Relaxed structures: P63/mcm Ti5Si3(10-10) on P2/c MgWO4(110)

1 cell of Ti5Si3(10-10) on 1 of MgWO4(110), with [0001] along [001]; the film is strained by −1.5% and −3.9% in the plane and +1.6% along its normal. The learned potential PET-MAD placed the film on the substrate, for up to three pairs of terminations. DFT then relaxed up to 6 Å on each side of the interface, with the rest of the substrate held and the rest of the film rigid, and the same atoms of each slab alone.

The interface (12 Mg, 48 O, 12 Si, 20 Ti and 12 W atoms), relaxed in r2SCAN+rVV10:
104
Lattice="4.9077 0 0 -0.0356 7.3233 0 0 0 48" pbc="T T F"
O 0.696 4.562 6.866
O 2.887 3.343 8.104
W 1.377 4.323 8.399
O 0.525 2.422 8.807
O 2.064 6.041 8.755
Mg 1.477 0.68 8.966
O 3.265 1.077 9.619
O 4.712 4.629 9.584
W 3.843 2.811 9.901
Mg 3.684 6.301 9.993
O 2.331 3.688 10.507
O 0.55 7.303 10.619
O 4.561 2.617 11.549
O 2.819 6.275 11.767
Mg 1.321 3.545 12.248
W 1.272 7.258 12.27
O 2.065 1.538 12.456
O 0.365 5.347 12.512
O 4.671 0.247 13.307
O 2.998 4.041 13.345
Mg 3.752 2.055 13.521
W 3.734 5.661 13.567
O 2.182 6.636 14.078
O 0.544 2.985 14.214
O 4.47 5.57 15.2
O 2.833 1.92 15.337
W 1.28 2.894 15.848
Mg 1.262 6.501 15.893
O 0.379 0.985 16.107
O 2.016 4.515 16.07
O 4.636 3.209 16.902
O 2.963 7.003 16.939
Mg 3.716 5.017 17.116
W 3.734 1.3 17.161
O 2.182 2.275 17.672
O 0.509 5.948 17.809
O 4.47 1.209 18.794
O 2.797 4.882 18.931
W 1.245 5.857 19.442
Mg 1.262 2.14 19.488
O 2.016 0.154 19.664
O 0.343 3.948 19.701
O 2.963 2.642 20.533
O 4.6 6.172 20.496
Mg 3.716 0.657 20.71
W 3.699 4.263 20.755
O 2.146 5.237 21.266
O 0.509 1.587 21.403
O 4.434 4.172 22.389
O 2.797 0.521 22.526
W 1.245 1.496 23.036
Mg 1.227 5.102 23.082
O 1.981 3.117 23.258
O 0.308 6.91 23.296
O 4.605 1.809 24.083
O 2.924 5.608 24.127
Mg 3.701 3.614 24.315
W 3.651 7.227 24.323
O 2.146 0.873 24.876
O 0.471 4.551 25.008
O 4.381 7.137 25.965
O 2.829 3.499 26.142
W 1.275 4.281 26.592
Mg 1.217 0.712 26.75
O 0.405 2.596 26.886
O 1.825 6.006 26.971
Mg 3.639 6.41 27.634
O 4.664 4.667 27.971
O 2.603 1.087 28.237
W 3.913 2.687 28.352
O 0.051 0.826 28.471
O 2.107 3.68 28.62
Ti 1.35 1.883 29.659
Ti 3.778 0.325 29.972
Ti 0.135 4.735 29.993
Ti 2.614 4.68 30.266
Si 1.299 6.843 30.823
Si 3.936 2.589 30.873
Si 1.329 3.299 32.03
Si 3.88 6.132 32.082
Ti 0.151 1.066 32.526
Ti 2.609 1.052 32.492
Ti 3.805 3.837 33.07
Ti 1.398 5.613 33.125
Ti 1.362 2.977 34.645
Si 1.397 0.308 34.666
Si 3.819 1.84 34.664
Ti 3.816 6.494 34.662
Ti 3.828 3.816 36.303
Ti 1.356 5.666 36.308
Ti 0.156 1.08 36.811
Ti 2.609 1.078 36.809
Si 1.375 3.308 37.235
Si 3.812 6.173 37.235
Si 3.828 2.496 38.6
Si 1.351 6.985 38.603
Ti 0.138 4.74 39.038
Ti 2.591 4.741 39.029
Ti 3.839 0.135 39.595
Ti 1.378 2.022 39.592
Ti 3.832 2.839 41.058
Ti 1.347 6.646 41.059
Si 1.382 4.006 41.221
Si 3.797 5.478 41.22

The slab of P2/c MgWO4(110) alone (12 Mg, 48 O and 12 W atoms), relaxed in r2SCAN+rVV10:
72
Lattice="4.9077 0 0 -0.0356 7.3233 0 0 0 36" pbc="T T F"
O 0.696 4.562 6.565
O 2.887 3.343 7.803
W 1.377 4.323 8.098
O 0.525 2.422 8.507
O 2.064 6.041 8.454
Mg 1.477 0.68 8.665
O 3.265 1.077 9.318
O 4.712 4.629 9.283
W 3.843 2.811 9.6
Mg 3.684 6.301 9.692
O 2.331 3.688 10.206
O 0.55 7.303 10.318
O 4.561 2.617 11.248
O 2.819 6.275 11.466
Mg 1.321 3.545 11.947
W 1.272 7.258 11.969
O 2.065 1.538 12.155
O 0.365 5.347 12.211
O 4.671 0.247 13.006
O 2.998 4.041 13.044
Mg 3.752 2.055 13.22
W 3.734 5.661 13.266
O 2.182 6.636 13.776
O 0.544 2.985 13.914
O 4.47 5.57 14.899
O 2.833 1.92 15.036
W 1.28 2.894 15.547
Mg 1.262 6.501 15.592
O 0.379 0.985 15.806
O 2.016 4.515 15.769
O 4.636 3.209 16.601
O 2.963 7.003 16.638
Mg 3.716 5.017 16.815
W 3.734 1.3 16.86
O 2.182 2.275 17.371
O 0.509 5.948 17.508
O 4.47 1.209 18.494
O 2.797 4.882 18.63
W 1.245 5.857 19.141
Mg 1.262 2.14 19.187
O 2.016 0.154 19.363
O 0.343 3.948 19.401
O 2.963 2.642 20.232
O 4.6 6.172 20.195
Mg 3.716 0.657 20.409
W 3.699 4.263 20.455
O 2.146 5.237 20.965
O 0.509 1.587 21.102
O 4.434 4.172 22.088
O 2.797 0.521 22.225
W 1.245 1.496 22.735
Mg 1.227 5.102 22.781
O 1.981 3.117 22.957
O 0.308 6.91 22.995
O 4.612 1.81 23.795
O 2.915 5.62 23.847
W 3.673 7.223 24.037
Mg 3.661 3.609 24.059
O 2.159 0.882 24.539
O 0.419 4.54 24.761
O 4.392 7.174 25.689
O 2.648 3.462 25.801
Mg 1.294 0.849 26.312
W 1.138 4.339 26.409
O 0.271 2.526 26.722
O 1.717 6.075 26.69
Mg 3.498 6.481 27.36
O 4.453 4.733 27.494
O 2.915 1.125 27.553
W 3.598 2.841 27.905
O 2.088 3.822 28.208
O 4.282 2.611 29.437

The strained slab of P63/mcm Ti5Si3(10-10) alone (12 Si and 20 Ti atoms), relaxed in r2SCAN+rVV10:
32
Lattice="4.9077 0 0 -0.0356 7.3233 0 0 0 25.6" pbc="T T F"
Ti 3.726 0.109 7.125
Ti 1.258 2.101 7.126
Ti 0.021 4.767 7.508
Ti 2.476 4.768 7.5
Si 3.712 2.534 7.937
Si 1.237 7 7.94
Si 1.26 3.363 9.356
Si 3.693 6.173 9.356
Ti 0.039 1.107 9.725
Ti 2.493 1.106 9.728
Ti 3.711 3.842 10.303
Ti 1.24 5.693 10.305
Si 1.266 0.344 11.902
Si 3.72 1.87 11.901
Ti 1.263 2.999 11.897
Ti 3.687 6.538 11.897
Ti 3.712 3.845 13.538
Ti 1.24 5.695 13.543
Ti 0.04 1.109 14.046
Ti 2.493 1.108 14.044
Si 1.259 3.337 14.47
Si 3.696 6.202 14.47
Si 3.712 2.525 15.835
Si 1.235 7.015 15.838
Ti 0.022 4.769 16.272
Ti 2.476 4.77 16.264
Ti 3.723 0.165 16.829
Ti 1.262 2.052 16.827
Ti 3.716 2.869 18.293
Ti 1.23 6.675 18.294
Si 1.266 4.035 18.456
Si 3.681 5.507 18.455

The interface (12 Mg, 48 O, 12 Si, 20 Ti and 12 W atoms), relaxed in r2SCAN+rVV10:
104
Lattice="4.9077 0 0 -0.0356 7.3233 0 0 0 48" pbc="T T F"
O 3.62 5.766 7.173
O 4.141 1.623 7.261
Mg 3.893 3.64 7.832
W 3.621 0.046 7.981
O 1.949 0.399 8.371
O 0.702 4.314 8.473
O 4.423 7.082 9.544
O 2.916 3.335 9.576
W 1.337 4.274 10.118
Mg 1.281 0.541 10.241
O 0.424 2.377 10.41
O 2.045 5.898 10.378
O 3.01 1.111 11.245
O 4.675 4.605 11.159
Mg 3.738 6.408 11.407
W 3.785 2.708 11.465
O 2.236 3.671 11.956
O 0.565 0.013 12.128
O 4.506 2.607 13.101
O 2.833 6.281 13.238
W 1.28 7.255 13.748
Mg 1.298 3.538 13.794
O 2.052 1.552 13.971
O 0.379 5.346 14.008
O 4.671 0.247 14.802
O 2.998 4.041 14.84
Mg 3.752 2.055 15.016
W 3.734 5.661 15.062
O 2.182 6.636 15.572
O 0.544 2.985 15.709
O 4.47 5.57 16.695
O 2.833 1.92 16.832
W 1.28 2.894 17.343
Mg 1.262 6.501 17.388
O 0.379 0.985 17.602
O 2.016 4.515 17.565
O 4.636 3.209 18.397
O 2.963 7.003 18.434
Mg 3.716 5.017 18.611
W 3.734 1.3 18.656
O 2.182 2.275 19.167
O 0.509 5.948 19.304
O 4.47 1.209 20.289
O 2.797 4.882 20.426
W 1.245 5.857 20.937
Mg 1.262 2.14 20.983
O 2.016 0.154 21.159
O 0.343 3.948 21.197
O 2.963 2.642 22.028
O 4.6 6.172 21.991
Mg 3.716 0.657 22.205
W 3.699 4.263 22.251
O 2.146 5.237 22.761
O 0.509 1.587 22.898
O 4.436 4.159 23.879
O 2.807 0.5 24.007
W 1.285 1.542 24.512
Mg 1.225 5.099 24.598
O 2.042 3.132 24.748
O 0.31 6.937 24.823
O 4.715 1.81 25.729
O 2.914 5.542 25.713
W 3.621 7.18 25.8
Mg 3.812 3.63 25.99
O 2.179 0.967 26.262
O 0.566 4.69 26.477
Mg 0.714 1.064 27.543
O 4.042 7.156 27.563
O 3.09 3.386 27.971
W 1.581 4.714 28.049
O 0.731 2.864 28.28
O 1.605 6.647 28.313
Ti 4.359 3.924 29.46
Ti 2.032 2.376 29.656
Ti 3.201 6.754 29.656
Ti 0.758 6.735 30.058
Si 4.415 1.559 30.547
Si 2.026 4.625 30.641
Si 2.062 0.825 31.822
Si 4.358 5.32 31.79
Ti 0.754 3.061 32.248
Ti 3.205 3.091 32.289
Ti 4.477 0.32 32.861
Ti 1.93 5.85 32.863
Ti 1.996 1.182 34.415
Si 4.448 2.322 34.424
Si 1.955 3.852 34.422
Ti 4.406 4.995 34.409
Ti 4.437 0.351 36.066
Ti 1.966 5.824 36.06
Ti 0.747 3.087 36.566
Ti 3.201 3.088 36.568
Si 1.986 0.858 36.992
Si 4.421 5.316 36.992
Si 4.433 1.67 38.36
Si 1.967 4.504 38.357
Ti 0.73 6.749 38.786
Ti 3.184 6.748 38.795
Ti 4.424 4.03 39.349
Ti 1.977 2.144 39.352
Ti 4.428 1.331 40.816
Ti 1.97 4.848 40.815
Si 1.971 0.163 40.977
Si 4.427 6.014 40.978

The slab of P2/c MgWO4(110) alone (12 Mg, 48 O and 12 W atoms), relaxed in r2SCAN+rVV10:
72
Lattice="4.9077 0 0 -0.0356 7.3233 0 0 0 35.84" pbc="T T F"
O 3.62 5.766 7.093
O 4.141 1.623 7.181
Mg 3.893 3.64 7.752
W 3.621 0.046 7.901
O 1.949 0.399 8.291
O 0.702 4.314 8.392
O 2.916 3.335 9.495
O 4.423 7.082 9.463
W 1.337 4.274 10.037
Mg 1.281 0.541 10.161
O 0.424 2.377 10.329
O 2.045 5.898 10.297
O 4.675 4.605 11.079
O 3.01 1.111 11.164
Mg 3.738 6.408 11.327
W 3.785 2.708 11.384
O 2.236 3.671 11.875
O 0.565 0.013 12.048
O 4.506 2.607 13.021
O 2.833 6.281 13.157
Mg 1.298 3.538 13.714
W 1.28 7.255 13.668
O 2.052 1.552 13.89
O 0.379 5.346 13.928
O 4.671 0.247 14.722
O 2.998 4.041 14.759
Mg 3.752 2.055 14.936
W 3.734 5.661 14.982
O 2.182 6.636 15.492
O 0.544 2.985 15.629
O 4.47 5.57 16.615
O 2.833 1.92 16.752
W 1.28 2.894 17.262
Mg 1.262 6.501 17.308
O 0.379 0.985 17.522
O 2.016 4.515 17.485
O 4.636 3.209 18.316
O 2.963 7.003 18.354
Mg 3.716 5.017 18.53
W 3.734 1.3 18.576
O 2.182 2.275 19.086
O 0.509 5.948 19.223
O 4.47 1.209 20.209
O 2.797 4.882 20.346
Mg 1.262 2.14 20.902
W 1.245 5.857 20.857
O 2.016 0.154 21.079
O 0.343 3.948 21.116
O 2.963 2.642 21.948
O 4.6 6.172 21.911
Mg 3.716 0.657 22.125
W 3.699 4.263 22.17
O 2.146 5.237 22.681
O 0.509 1.587 22.818
O 4.452 4.181 23.79
O 2.78 0.52 23.965
W 1.231 1.486 24.453
Mg 1.243 5.112 24.51
O 2.009 3.082 24.673
O 0.303 6.91 24.752
O 4.593 1.818 25.512
O 2.934 5.621 25.545
Mg 3.737 3.65 25.678
W 3.648 7.242 25.803
O 2.105 0.863 26.34
O 0.555 4.438 26.383
O 4.291 7.201 27.446
O 3.059 3.785 27.541
W 1.389 4.141 27.944
Mg 1.128 0.565 28.098
O 0.862 2.568 28.673
O 1.356 5.73 28.778

The interface (12 Mg, 48 O, 12 Si, 20 Ti and 12 W atoms), relaxed in r2SCAN+rVV10:
104
Lattice="4.9077 0 0 -0.0356 7.3233 0 0 0 48" pbc="T T F"
O 0.696 4.562 6.833
O 2.887 3.343 8.071
W 1.377 4.323 8.366
O 2.064 6.041 8.722
O 0.525 2.422 8.774
Mg 1.477 0.68 8.932
O 3.265 1.077 9.586
O 4.712 4.629 9.55
W 3.843 2.811 9.867
Mg 3.684 6.301 9.96
O 2.331 3.688 10.473
O 0.55 7.303 10.586
O 4.561 2.617 11.515
O 2.819 6.275 11.734
Mg 1.321 3.545 12.215
W 1.272 7.258 12.237
O 2.065 1.538 12.422
O 0.365 5.347 12.479
O 4.671 0.247 13.274
O 2.998 4.041 13.311
Mg 3.752 2.055 13.488
W 3.734 5.661 13.533
O 2.182 6.636 14.044
O 0.544 2.985 14.181
O 4.47 5.57 15.167
O 2.833 1.92 15.304
W 1.28 2.894 15.814
Mg 1.262 6.501 15.86
O 2.016 4.515 16.036
O 0.379 0.985 16.074
O 4.636 3.209 16.868
O 2.963 7.003 16.905
W 3.734 1.3 17.128
Mg 3.716 5.017 17.082
O 2.182 2.275 17.638
O 0.509 5.948 17.775
O 4.47 1.209 18.761
O 2.797 4.882 18.898
W 1.245 5.857 19.408
Mg 1.262 2.14 19.454
O 2.016 0.154 19.631
O 0.343 3.948 19.668
O 2.963 2.642 20.5
O 4.6 6.172 20.462
Mg 3.716 0.657 20.676
W 3.699 4.263 20.722
O 2.146 5.237 21.233
O 0.509 1.587 21.369
O 4.434 4.172 22.355
O 2.797 0.521 22.492
W 1.245 1.496 23.003
Mg 1.227 5.102 23.048
O 1.981 3.117 23.225
O 0.308 6.91 23.262
O 4.611 1.814 24.061
O 2.924 5.612 24.121
Mg 3.66 3.599 24.287
W 3.666 7.233 24.303
O 2.164 0.904 24.819
O 0.422 4.513 24.971
O 4.414 7.21 25.954
O 2.722 3.442 26.143
Mg 1.265 0.858 26.61
W 1.202 4.457 26.59
O 1.883 6.12 26.759
O 0.243 2.557 27.002
Mg 3.604 6.637 27.679
O 4.636 4.858 27.794
O 2.793 1.216 27.913
W 3.621 2.994 28.041
O 2.009 3.943 28.414
Si 0.65 0.018 29.926
Ti 3.168 1.262 29.931
Ti 0.662 4.713 29.911
O 4.329 3.023 29.979
Si 3.052 6.009 30.119
Ti 0.64 2.103 31.514
Ti 3.1 3.938 31.545
Ti 1.835 6.713 32.169
Ti 4.312 6.71 32.153
Si 0.667 4.475 32.537
Si 3.074 1.589 32.572
Si 0.651 0.838 33.909
Si 3.092 5.257 33.904
Ti 4.323 3.043 34.306
Ti 1.87 3.05 34.326
Ti 3.107 0.288 34.876
Ti 0.635 5.794 34.855
Ti 0.644 1.123 36.482
Si 3.097 2.283 36.481
Si 0.641 3.813 36.48
Ti 3.094 4.973 36.482
Ti 3.105 0.311 38.078
Ti 0.634 5.78 38.081
Ti 4.323 3.046 38.65
Ti 1.869 3.049 38.652
Si 0.651 0.796 39.02
Si 3.091 5.298 39.02
Si 3.103 1.613 40.471
Si 0.632 4.477 40.478
Ti 1.85 6.708 40.818
Ti 4.305 6.709 40.827
Ti 3.087 4.013 41.249
Ti 0.648 2.079 41.253

The strained slab of P63/mcm Ti5Si3(10-10) alone (12 Si and 20 Ti atoms), relaxed in r2SCAN+rVV10:
32
Lattice="4.9077 0 0 -0.0356 7.3233 0 0 0 25.6" pbc="T T F"
Si 0.624 0.157 7.123
Si 3.138 5.996 7.123
Ti 3.096 1.325 7.277
Ti 0.666 4.829 7.277
Ti 0.656 2.139 8.768
Ti 3.106 4.013 8.768
Ti 1.864 6.737 9.288
Ti 4.317 6.738 9.316
Si 3.111 1.656 9.753
Si 0.651 4.497 9.754
Si 0.67 0.847 11.113
Si 3.094 5.306 11.113
Ti 1.881 3.077 11.538
Ti 4.335 3.076 11.537
Ti 3.121 0.331 12.067
Ti 0.642 5.822 12.068
Ti 0.657 1.151 13.69
Si 3.109 2.311 13.689
Si 0.653 3.841 13.688
Ti 3.107 5 13.69
Ti 3.118 0.339 15.286
Ti 0.646 5.808 15.289
Ti 1.881 3.076 15.86
Ti 4.336 3.074 15.858
Si 0.664 0.824 16.228
Si 3.104 5.326 16.228
Si 3.116 1.641 17.679
Si 0.645 4.505 17.686
Ti 1.863 6.736 18.026
Ti 4.317 6.737 18.035
Ti 0.66 2.107 18.461
Ti 3.1 4.04 18.457
